Relaxed crystal structures

BiPtO4 (R-3m), relaxed in r2SCAN+rVV10:
{"group": "R-3m", "cell": {"a": 3.715, "c": 18.142}, "sites": [["Bi", "3a", 0, 0, 0], ["Pt", "3b", 0, 0, 0.5], ["O", "6c", 0, 0, 0.1464], ["O", "6c", 0, 0, 0.3901]]}

BiPtO4 (C2/m), relaxed in r2SCAN+rVV10:
{"group": "C2/m", "cell": {"a": 10.941, "b": 6.33, "c": 4.597, "beta": 90.09}, "sites": [["Bi", "2b", 0, 0.5, 0], ["Bi", "2c", 0, 0, 0.5], ["Pt", "4e", 0.25, 0.25, 0], ["O", "4i", 0.1773, 0, 0.2169], ["O", "4i", 0.1791, 0.5, 0.2147], ["O", "8j", -0.0963, 0.2635, 0.2373]]}

BiPtO4 (C2/c), relaxed in r2SCAN+rVV10:
{"group": "C2/c", "cell": {"a": 11.79, "b": 4.832, "c": 5.317, "beta": 106.44}, "sites": [["Pt", "4c", 0.25, 0.25, 0], ["Bi", "4e", 0, 0.2487, 0.25], ["O", "8f", 0.1809, 0.0542, 0.6619], ["O", "8f", 0.0943, 0.4074, -0.0316]]}

BiPtO4 (R-3), relaxed in r2SCAN+rVV10:
{"group": "R-3", "cell": {"a": 13.401, "c": 16.588}, "sites": [["Bi", "3a", 0, 0, 0], ["Bi", "6c", 0, 0, 0.3776], ["Bi", "9e", 0.5, 0, 0], ["Bi", "18f", 0.0523, 0.1716, 0.7998], ["Pt", "18f", 0.0489, 0.6024, 0.6956], ["Pt", "18f", 0.054, 0.6055, 0.1956], ["O", "3b", 0, 0, 0.5], ["O", "6c", 0, 0, 0.1414], ["O", "9d", 0.5, 0, 0.5], ["O", "18f", 0.0041, 0.3122, 0.732], ["O", "18f", 0.0042, 0.3648, 0.908], ["O", "18f", 0.0602, 0.1442, 0.2817], ["O", "18f", 0.0746, 0.2003, 0.9645], ["O", "18f", 0.0854, 0.2177, 0.454], ["O", "18f", 0.0945, 0.5512, 0.7952], ["O", "18f", 0.0974, 0.5495, 0.2952]]}

BiPtO4 (P2/c), relaxed in r2SCAN+rVV10:
{"group": "P2/c", "cell": {"a": 4.931, "b": 5.647, "c": 5.472, "beta": 96.16}, "sites": [["Pt", "2e", 0, 0.1463, 0.25], ["Bi", "2f", 0.5, 0.6874, 0.25], ["O", "4g", 0.2202, 0.0914, 0.9624], ["O", "4g", 0.2502, 0.3928, 0.405]]}

BiPtO4 (P2), relaxed in r2SCAN+rVV10:
{"group": "P2", "cell": {"a": 7.39, "b": 7.165, "c": 10.253, "beta": 88.65}, "sites": [["Bi", "1a", 0, 0, 0], ["Pt", "1c", 0.5, -0.0062, 0], ["Pt", "1d", 0.5, 0.5099, 0.5], ["Pt", "1b", 0, 0.5104, 0.5], ["Pt", "2e", 0.2559, 0.2568, 0.2534], ["Pt", "2e", 0.2541, 0.7526, 0.2541], ["Bi", "1b", 0, 0.0343, 0.5], ["Bi", "1d", 0.5, 0.0408, 0.5], ["Bi", "1c", 0.5, 0.471, 0], ["Bi", "1a", 0, 0.4785, 0], ["Bi", "2e", 0.2528, 0.7442, 0.7432], ["O", "2e", 0.2319, -0.0032, 0.6094], ["O", "2e", 0.2727, 0.5063, 0.8901], ["O", "2e", 0.2599, -0.0196, -0.0833], ["O", "2e", 0.2463, 0.0064, 0.3356], ["O", "2e", 0.0622, 0.2226, 0.124], ["O", "2e", 0.0449, 0.7844, 0.1373], ["O", "2e", 0.4508, 0.2099, 0.1198], ["O", "2e", 0.455, 0.784, 0.1229], ["O", "2e", 0.7527, 0.5145, 0.4221], ["O", "2e", 0.736, 0.5035, 0.8299], ["O", "2e", 0.5401, 0.7173, 0.6261], ["O", "2e", 0.544, 0.3, 0.6232], ["O", "2e", 0.9516, 0.7214, 0.6193], ["O", "2e", 0.9464, 0.2977, 0.619]]}

BiPtO4 (P-1), relaxed in r2SCAN+rVV10:
{"group": "P-1", "cell": {"a": 7.109, "b": 7.415, "c": 10.278, "alpha": 88.76, "beta": 88.01, "gamma": 89.99}, "sites": [["Bi", "1a", 0, 0, 0], ["Bi", "1b", 0, 0, 0.5], ["Bi", "1c", 0, 0.5, 0], ["Bi", "1f", 0.5, 0, 0.5], ["Bi", "1h", 0.5, 0.5, 0.5], ["Bi", "2i", 0.2611, 0.2515, 0.2439], ["Pt", "1d", 0.5, 0, 0], ["Pt", "1e", 0.5, 0.5, 0], ["Pt", "1g", 0, 0.5, 0.5], ["Pt", "2i", 0.2507, 0.2565, 0.754], ["Pt", "2i", 0.2532, 0.7451, 0.2464], ["O", "2i", 0.0043, 0.7517, 0.1632], ["O", "2i", 0.0127, 0.2338, 0.1102], ["O", "2i", 0.0126, 0.2602, 0.4162], ["O", "2i", 0.2148, 0.4502, 0.6172], ["O", "2i", 0.2157, 0.5448, 0.3761], ["O", "2i", 0.2171, 0.059, 0.6267], ["O", "2i", 0.2247, 0.9503, 0.3658], ["O", "2i", 0.2863, 0.0547, 0.8834], ["O", "2i", 0.2861, 0.9513, 0.1214], ["O", "2i", 0.2886, 0.5389, 0.1271], ["O", "2i", 0.2906, 0.456, 0.8782], ["O", "2i", 0.4957, 0.2473, 0.0777], ["O", "2i", 0.4961, 0.2718, 0.3898], ["O", "2i", 0.4979, 0.736, 0.3307]]}

BiPtO4 (P2/m), relaxed in r2SCAN+rVV10:
{"group": "P2/m", "cell": {"a": 7.248, "b": 7.282, "c": 10.269, "beta": 90.14}, "sites": [["Bi", "1a", 0, 0, 0], ["Bi", "1e", 0.5, 0.5, 0], ["Bi", "1f", 0, 0.5, 0.5], ["Bi", "4o", 0.2868, 0.2465, 0.7432], ["Pt", "1b", 0, 0.5, 0], ["Pt", "1c", 0, 0, 0.5], ["Pt", "1g", 0.5, 0, 0.5], ["Pt", "4o", 0.2351, 0.2476, 0.2532], ["O", "2m", 0.2278, 0, 0.8711], ["O", "2m", 0.232, 0, 0.1713], ["O", "2m", 0.2526, 0, 0.5808], ["O", "2n", 0.2294, 0.5, 0.3331], ["O", "2n", 0.232, 0.5, 0.622], ["O", "2n", 0.2417, 0.5, 0.9106], ["O", "4o", 0.0315, 0.2098, 0.3779], ["O", "4o", 0.0376, 0.2891, 0.1221], ["O", "4o", 0.4446, 0.2026, 0.3761], ["O", "4o", 0.4455, 0.2916, 0.1344]]}

BiPtO4 (C2), relaxed in r2SCAN+rVV10:
{"group": "C2", "cell": {"a": 12.838, "b": 7.146, "c": 12.464, "beta": 108.47}, "sites": [["Bi", "2a", 0, 0, 0], ["Bi", "2a", 0, 0.4784, 0], ["Bi", "2b", 0, 0.426, 0.5], ["Bi", "4c", 0.0011, 0.733, 0.2572], ["Bi", "4c", 0.2479, 0.4725, 0.7505], ["Pt", "2b", 0, 0.9624, 0.5], ["Pt", "4c", 0.248, 0.9735, 0.7473], ["Pt", "4c", 0.249, 0.7272, 0.0003], ["Pt", "4c", 0.2497, 0.7168, 0.5015], ["O", "4c", 0.078, 0.479, 0.6883], ["O", "4c", 0.0825, 0.9692, 0.1915], ["O", "4c", 0.0858, 0.961, 0.6654], ["O", "4c", 0.0874, 0.6988, 0.9529], ["O", "4c", 0.0869, 0.7578, 0.4596], ["O", "4c", 0.0877, 0.1705, 0.4625], ["O", "4c", 0.09, 0.2563, 0.9633], ["O", "4c", 0.0913, 0.496, 0.1717], ["O", "4c", 0.209, 0.4657, 0.5422], ["O", "4c", 0.2127, 0.7629, 0.8335], ["O", "4c", 0.2146, 0.6852, 0.3361], ["O", "4c", 0.216, 0.1903, 0.8331], ["O", "4c", 0.2161, 0.9779, 0.0484], ["O", "4c", 0.2175, 0.2534, 0.3338]]}

BiPtO4 (P2), relaxed in r2SCAN+rVV10:
{"group": "P2", "cell": {"a": 9.352, "b": 9.41, "c": 9.336, "beta": 90.4}, "sites": [["Bi", "2e", 0.1387, 0.13, 0.1172], ["Bi", "2e", 0.1265, 0.8718, 0.8538], ["Bi", "2e", 0.3702, 0.3394, 0.3729], ["Bi", "2e", 0.3684, 0.6006, 0.6357], ["Bi", "2e", 0.7478, 0.7392, 0.7526], ["Bi", "1b", 0, 0.156, 0.5], ["Pt", "1b", 0, 0.825, 0.5], ["Pt", "2e", 0.1595, 0.4879, -0.0026], ["Pt", "2e", 0.5025, -0.0091, 0.1588], ["Pt", "2e", 0.344, -0.0172, 0.5026], ["Pt", "1c", 0.5, 0.3276, 0], ["Pt", "1c", 0.5, 0.6455, 0], ["Pt", "2e", 0.0002, 0.4879, 0.3382], ["O", "2e", 0.3575, -0.0069, 0.0011], ["O", "1a", 0, 0.3454, 0], ["O", "1a", 0, 0.6263, 0], ["O", "2e", -0.0059, -0.0248, 0.3541], ["O", "2e", 0.1404, 0.4807, 0.5014], ["O", "1d", 0.5, 0.1266, 0.5], ["O", "1d", 0.5, 0.8394, 0.5], ["O", "2e", 0.5008, 0.4887, 0.1418], ["O", "2e", 0.8908, 0.8838, 0.8965], ["O", "2e", 0.9038, 0.0929, 0.1061], ["O", "2e", 0.6074, 0.5882, 0.6057], ["O", "2e", 0.6004, 0.3787, 0.3988], ["O", "2e", 0.337, -0.0228, 0.2907], ["O", "2e", 0.3336, -0.0207, 0.7099], ["O", "2e", 0.2917, 0.3253, 0.0049], ["O", "2e", 0.29, 0.6548, 0.0072], ["O", "2e", 0.0095, 0.2824, 0.3188], ["O", "2e", -0.0065, 0.6962, 0.6671], ["O", "2e", 0.1668, 0.4993, 0.2085], ["O", "2e", 0.1646, 0.4952, 0.7905], ["O", "2e", 0.2225, 0.1513, 0.4859], ["O", "2e", 0.2108, 0.8168, 0.4904], ["O", "2e", 0.4966, 0.1971, 0.1653], ["O", "2e", 0.507, 0.7786, 0.8342]]}

BiPtO4 (P1), relaxed in r2SCAN+rVV10:
{"group": "P1", "cell": {"a": 9.388, "b": 9.413, "c": 9.441, "alpha": 89.96, "beta": 89.89, "gamma": 90.54}, "sites": [["Bi", "1a", 0.87, 0.13, 0.87], ["Bi", "1a", 0.1326, 0.8731, 0.8695], ["Bi", "1a", 0.8751, 0.8725, 0.134], ["Bi", "1a", 0.3696, 0.3704, 0.3398], ["Bi", "1a", 0.6317, 0.3732, 0.5991], ["Bi", "1a", 0.375, 0.6323, 0.6007], ["Bi", "1a", 0.7403, 0.7393, 0.7343], ["Bi", "1a", 0.238, 0.7349, 0.2376], ["Bi", "1a", 0.7461, 0.2492, 0.2344], ["Bi", "1a", 0.2393, 0.2392, 0.7381], ["Bi", "1a", 0.4833, -0.0104, 0.143], ["Pt", "1a", 0.4911, -0.0097, 0.8204], ["Pt", "1a", -0.0103, 0.1469, 0.4838], ["Pt", "1a", -0.0121, 0.8302, 0.4893], ["Pt", "1a", 0.1455, 0.486, -0.0172], ["Pt", "1a", 0.8302, 0.4922, -0.0154], ["Pt", "1a", 0.3281, -0.0097, 0.487], ["Pt", "1a", 0.6482, -0.0128, 0.4872], ["Pt", "1a", 0.4876, 0.3331, -0.0208], ["Pt", "1a", 0.4884, 0.6436, -0.016], ["Pt", "1a", -0.0136, 0.4888, 0.3292], ["Pt", "1a", -0.0091, 0.4897, 0.6445], ["O", "1a", 0.343, -0.01, 0.9665], ["O", "1a", 0.6316, -0.0109, 0.9737], ["O", "1a", -0.0184, 0.3494, -0.022], ["O", "1a", -0.0094, 0.6286, -0.0178], ["O", "1a", -0.0148, -0.0168, 0.3472], ["O", "1a", -0.0109, -0.0108, 0.6247], ["O", "1a", 0.1278, 0.4893, 0.4859], ["O", "1a", 0.849, 0.4867, 0.4914], ["O", "1a", 0.4893, 0.1272, 0.4831], ["O", "1a", 0.4826, 0.8494, 0.4893], ["O", "1a", 0.4842, 0.4841, 0.1213], ["O", "1a", 0.4899, 0.4891, 0.8393], ["O", "1a", 0.8953, 0.8939, 0.893], ["O", "1a", 0.1021, 0.8715, 0.0956], ["O", "1a", 0.8716, 0.0992, 0.0959], ["O", "1a", 0.0977, 0.1007, 0.865], ["O", "1a", 0.6019, 0.6013, 0.6017], ["O", "1a", 0.3715, 0.5976, 0.3745], ["O", "1a", 0.5985, 0.3733, 0.374], ["O", "1a", 0.3946, 0.3944, 0.5774], ["O", "1a", 0.3105, 0.974, 0.2807], ["O", "1a", 0.6591, 0.9821, 0.6933], ["O", "1a", 0.3234, 0.0006, 0.6923], ["O", "1a", 0.6616, 0.0028, 0.2788], ["O", "1a", 0.2792, 0.3227, 0.9709], ["O", "1a", 0.6973, 0.3264, -0.0058], ["O", "1a", 0.2791, 0.6503, -0.0059], ["O", "1a", 0.6985, 0.6576, 0.9767], ["O", "1a", 0.9787, 0.2811, 0.3212], ["O", "1a", -0.0008, 0.2802, 0.6488], ["O", "1a", 0.9829, 0.6991, 0.6553], ["O", "1a", -0.0013, 0.6979, 0.3237], ["O", "1a", 0.1499, 0.4984, 0.193], ["O", "1a", 0.8232, 0.5009, 0.7762], ["O", "1a", 0.1579, 0.4811, 0.7747], ["O", "1a", 0.8246, 0.481, 0.1929], ["O", "1a", 0.1993, 0.1574, 0.4935], ["O", "1a", 0.7806, 0.1536, 0.4761], ["O", "1a", 0.1969, 0.8228, 0.4793], ["O", "1a", 0.7798, 0.8233, 0.4987], ["O", "1a", 0.4993, 0.2114, 0.1519], ["O", "1a", 0.4834, 0.2005, 0.8121], ["O", "1a", 0.4991, 0.7797, 0.8184], ["O", "1a", 0.4713, 0.7674, 0.1527]]}

BiPtO4 (Pna21), relaxed in r2SCAN+rVV10:
{"group": "Pna2_1", "cell": {"a": 5.437, "b": 4.699, "c": 11.605}, "sites": [["Bi", "4a", 0.4671, 0.499, 0.006], ["Pt", "4a", 0.3581, -0.0035, 0.251], ["O", "4a", 0.3204, 0.1368, 0.0933], ["O", "4a", 0.1606, 0.6838, 0.1879], ["O", "4a", 0.0527, 0.1766, 0.3086], ["O", "4a", 0.3695, 0.8529, 0.4106]]}

BiPtO4 (Pbcn), relaxed in r2SCAN+rVV10:
{"group": "Pbcn", "cell": {"a": 4.887, "b": 12.36, "c": 5.237}, "sites": [["Bi", "4c", 0, 0.1708, 0.25], ["Pt", "4c", 0, 0.4357, 0.25], ["O", "8d", 0.2221, 0.318, 0.1001], ["O", "8d", 0.2211, 0.4523, 0.5648]]}
